Relaxed structures from a DFT study of N on O's site next to Sn on Si's site in SiO2 (P3221)

They can include metastable forms, forms that only their symmetry keeps from distorting, and reference structures, such as a clean host or a free molecule. Many lattices were held, and may come from another functional. Learned potentials proposed many of the starting structures, and made any amorphous part.

A supercell with the defect (1 N, 47 O, 23 Si and 1 Sn atoms, charge -1), relaxed in r2SCAN:
72
Lattice="0 -8.5203 -5.416 0 8.5203 -5.416 9.8384 0 -5.416" pbc="T T T"
Si 8.911 2.038 -14.395
O 8.281 0.62 -13.832
O 6.352 -1.098 -13.298
O 8.92 2.975 -13.042
Si 7.331 0.029 -12.674
Si 9.729 -4.317 -12.58
Si 9.782 4.226 -12.548
O 8.772 -3.152 -12.015
O 6.404 1.156 -11.984
O 8.803 5.379 -11.985
O 8.229 -0.642 -11.503
O 5.757 3.651 -11.496
O 3.123 -0.567 -11.38
Si 3.666 -1.999 -10.875
Si 8.659 6.526 -10.859
Si 8.676 -2.046 -10.849
Si 6.31 2.283 -10.836
O 2.927 2.435 -10.35
N 8.252 -5.765 -10.297
O 5.146 -1.818 -10.266
O 7.758 2.548 -10.178
O 7.613 -2.55 -9.75
O 2.711 -2.552 -9.695
O 5.324 1.784 -9.656
O 7.642 6.013 -9.713
O 0.649 1.792 -9.395
Si 6.159 -2.325 -9.111
Si 3.833 2.009 -9.079
Si 1.273 -2.263 -9.019
Si 8.741 1.964 -9.033
Si 6.209 6.315 -9.044
O 8.192 0.554 -8.469
O 5.632 -3.694 -8.435
O 3.309 0.637 -8.407
O 5.623 4.95 -8.427
O 0.783 -3.64 -8.347
O 6.274 -1.211 -7.958
O 3.781 3.178 -7.961
O 1.395 -1.105 -7.895
O 3.769 -5.418 -7.777
O 8.831 3.051 -7.845
Si 2.336 0.044 -7.262
Si 7.184 -0.032 -7.33
Si 4.634 4.369 -7.278
Si 4.753 -4.28 -7.204
O 6.183 1.096 -6.81
O 3.638 5.542 -6.75
O 1.434 1.2 -6.595
O 1.215 -7.403 -6.5
O 3.858 -3.113 -6.541
O 8.102 -0.651 -6.134
O 3.23 -0.604 -6.083
O 0.906 -4.866 -6.031
O 5.453 3.912 -5.996
O 0.924 3.72 -5.942
Si 1.368 -6.261 -5.35
Si 3.756 -1.964 -5.41
Si 1.389 2.275 -5.387
Sn 6.444 2.37 -5.331
O 5.206 -1.669 -4.775
O 0.27 -1.824 -4.729
O 2.847 2.459 -4.738
O 0.255 6.783 -4.747
O 0.363 1.729 -4.261
O 2.753 -2.447 -4.235
O 5.241 1.597 -3.983
Si 1.292 -2.287 -3.569
Si 3.766 1.947 -3.505
O 0.835 -3.694 -2.93
O 3.098 0.612 -2.892
O 1.288 -1.179 -2.387
Si 2.175 -0.001 -1.73

A supercell with the defect (1 N, 47 O, 23 Si and 1 Sn atoms, charge -1), relaxed in HSE06:
72
Lattice="0 -8.5203 -5.416 0 8.5203 -5.416 9.8384 0 -5.416" pbc="T T T"
Si 8.905 2.042 -14.399
O 8.281 0.631 -13.823
O 6.363 -1.093 -13.304
O 8.919 2.987 -13.057
Si 7.338 0.027 -12.673
Si 9.737 -4.318 -12.579
Si 9.786 4.226 -12.551
O 8.783 -3.158 -12.008
O 6.411 1.144 -11.973
O 8.814 5.373 -11.976
O 8.234 -0.653 -11.511
O 5.764 3.637 -11.505
O 3.129 -0.576 -11.388
Si 3.662 -2.004 -10.876
Si 8.656 6.52 -10.858
Si 8.672 -2.052 -10.849
Si 6.309 2.276 -10.836
N 8.236 -5.781 -10.3
O 5.134 -1.821 -10.254
O 2.916 2.43 -10.346
O 7.748 2.546 -10.169
O 7.599 -2.555 -9.767
O 2.696 -2.553 -9.709
O 5.314 1.785 -9.664
O 7.627 6.012 -9.727
O 0.639 1.793 -9.398
Si 6.157 -2.321 -9.111
Si 3.83 2.014 -9.083
Si 1.27 -2.26 -9.017
Si 8.739 1.969 -9.033
Si 6.206 6.32 -9.042
O 8.198 0.566 -8.459
O 5.638 -3.683 -8.424
O 3.312 0.65 -8.4
O 5.632 4.959 -8.415
O 0.791 -3.63 -8.334
O 6.29 -1.204 -7.969
O 3.787 3.189 -7.977
O 1.407 -1.099 -7.904
O 8.842 3.06 -7.856
O 3.775 -5.404 -7.783
Si 2.345 0.044 -7.263
Si 7.195 -0.033 -7.329
Si 4.64 4.368 -7.28
Si 4.763 -4.279 -7.202
O 6.195 1.083 -6.797
O 3.648 5.536 -6.745
O 1.444 1.189 -6.585
O 1.217 -7.416 -6.489
O 3.874 -3.12 -6.527
O 8.111 -0.662 -6.143
O 3.239 -0.615 -6.096
O 0.906 -4.88 -6.037
O 0.924 3.707 -5.954
O 5.451 3.89 -6.006
Si 3.754 -1.967 -5.408
Si 1.385 2.269 -5.388
Si 1.362 -6.269 -5.349
Sn 6.438 2.362 -5.334
O 5.191 -1.665 -4.757
O 0.253 -1.823 -4.714
O 2.832 2.463 -4.726
O 0.239 6.78 -4.731
O 0.351 1.728 -4.273
O 2.737 -2.445 -4.25
O 5.228 1.612 -3.995
Si 1.287 -2.281 -3.569
Si 3.761 1.959 -3.503
O 0.838 -3.683 -2.922
O 3.1 0.63 -2.88
O 1.3 -1.171 -2.396
Si 2.182 0.001 -1.729

A supercell with the defect (1 N, 47 O, 23 Si and 1 Sn atoms, charge -1), relaxed in PBEsol:
72
Lattice="0 -8.5203 -5.416 0 8.5203 -5.416 9.8384 0 -5.416" pbc="T T T"
Si 8.91 2.035 -14.404
O 8.265 0.608 -13.861
O 6.333 -1.112 -13.281
O 8.898 2.963 -13.034
Si 7.318 0.032 -12.681
Si 9.715 -4.319 -12.572
Si 9.769 4.225 -12.551
O 8.75 -3.138 -12.028
O 6.381 1.17 -12.003
O 8.783 5.391 -12.004
O 8.227 -0.615 -11.494
O 5.755 3.674 -11.476
O 3.122 -0.55 -11.365
Si 3.67 -1.993 -10.872
Si 8.661 6.533 -10.858
Si 8.679 -2.031 -10.849
Si 6.311 2.29 -10.835
O 2.938 2.445 -10.356
N 8.281 -5.752 -10.328
O 5.164 -1.801 -10.276
O 7.775 2.554 -10.194
O 2.728 -2.564 -9.678
O 7.635 -2.546 -9.726
O 7.663 5.999 -9.693
O 5.337 1.775 -9.64
O 0.662 1.781 -9.383
Si 6.162 -2.324 -9.106
Si 3.834 2.001 -9.073
Si 1.273 -2.273 -9.017
Si 8.742 1.956 -9.03
Si 6.213 6.303 -9.042
O 8.189 0.533 -8.483
O 0.77 -3.661 -8.361
O 5.637 -3.713 -8.449
O 3.31 0.612 -8.417
O 5.624 4.923 -8.439
O 6.252 -1.218 -7.931
O 1.378 -1.12 -7.875
O 3.767 3.16 -7.934
O 3.762 -5.433 -7.767
O 8.807 3.039 -7.826
Si 2.328 0.042 -7.259
Si 7.173 -0.025 -7.324
Si 4.632 4.365 -7.27
Si 4.749 -4.281 -7.206
O 6.166 1.12 -6.824
O 3.628 5.552 -6.761
O 3.84 -3.101 -6.565
O 1.415 1.21 -6.607
O 1.206 -7.388 -6.519
O 3.226 -0.585 -6.06
O 8.095 -0.628 -6.112
O 0.914 -4.841 -6.019
O 5.455 3.935 -5.968
O 0.916 3.737 -5.93
Si 1.368 -6.254 -5.35
Si 3.76 -1.962 -5.411
Si 1.392 2.281 -5.385
Sn 6.461 2.383 -5.335
O 5.226 -1.669 -4.793
O 2.868 2.468 -4.757
O 0.274 6.794 -4.764
O 0.292 -1.809 -4.749
O 2.773 -2.465 -4.221
O 0.382 1.722 -4.239
O 5.269 1.587 -3.98
Si 1.296 -2.292 -3.571
Si 3.78 1.939 -3.514
O 0.828 -3.712 -2.948
O 3.107 0.59 -2.915
O 1.275 -1.187 -2.376
Si 2.175 0.001 -1.735

A supercell with the defect (1 N, 47 O, 23 Si and 1 Sn atoms, charge -1), relaxed in RPBE:
72
Lattice="0 -8.5203 -5.416 0 8.5203 -5.416 9.8384 0 -5.416" pbc="T T T"
Si 8.899 2.032 -14.402
O 8.248 0.593 -13.872
O 6.315 -1.135 -13.261
O 8.874 2.959 -13.023
Si 7.299 0.03 -12.678
Si 9.711 -4.311 -12.584
Si 9.754 4.228 -12.558
O 8.75 -3.114 -12.049
O 6.348 1.17 -12.01
O 8.767 5.405 -12.016
O 8.224 -0.589 -11.48
O 5.755 3.692 -11.472
O 3.135 -0.527 -11.361
Si 3.69 -1.976 -10.873
Si 8.691 -2.015 -10.853
Si 8.671 6.541 -10.852
Si 6.303 2.294 -10.837
O 2.936 2.457 -10.354
N 8.279 -5.731 -10.318
O 5.192 -1.773 -10.282
O 7.779 2.555 -10.205
O 2.757 -2.562 -9.67
O 7.663 -2.549 -9.715
O 7.691 5.991 -9.672
O 5.338 1.775 -9.631
O 0.656 1.77 -9.38
Si 6.178 -2.33 -9.106
Si 3.828 1.999 -9.066
Si 1.29 -2.278 -9.019
Si 8.739 1.956 -9.03
Si 6.224 6.285 -9.039
O 5.643 -3.732 -8.468
O 8.193 0.521 -8.485
O 5.635 4.891 -8.454
O 0.781 -3.682 -8.386
O 3.307 0.596 -8.42
O 6.255 -1.242 -7.906
O 1.373 -1.139 -7.853
O 3.747 3.155 -7.914
O 3.751 -5.441 -7.763
O 8.781 3.046 -7.822
Si 7.172 -0.03 -7.317
Si 4.631 4.365 -7.27
Si 4.744 -4.28 -7.215
Si 2.325 0.036 -7.247
O 6.148 1.114 -6.835
O 3.636 5.572 -6.771
O 3.827 -3.09 -6.587
O 1.398 1.206 -6.605
O 1.189 -7.385 -6.523
O 8.1 -0.604 -6.087
O 0.912 -4.826 -6.02
O 3.236 -0.568 -6.039
O 5.457 3.953 -5.96
O 0.913 3.751 -5.934
Si 3.769 -1.962 -5.411
Si 1.391 2.29 -5.387
Si 1.361 -6.249 -5.349
Sn 6.458 2.379 -5.331
O 0.317 -1.785 -4.769
O 5.249 -1.679 -4.805
O 2.879 2.483 -4.772
O 0.298 6.804 -4.775
O 2.788 -2.479 -4.213
O 0.392 1.728 -4.225
O 5.265 1.555 -3.972
Si 1.3 -2.296 -3.576
Si 3.774 1.931 -3.518
O 0.812 -3.724 -2.972
O 3.086 0.575 -2.935
O 1.263 -1.203 -2.361
Si 2.166 -0.001 -1.734
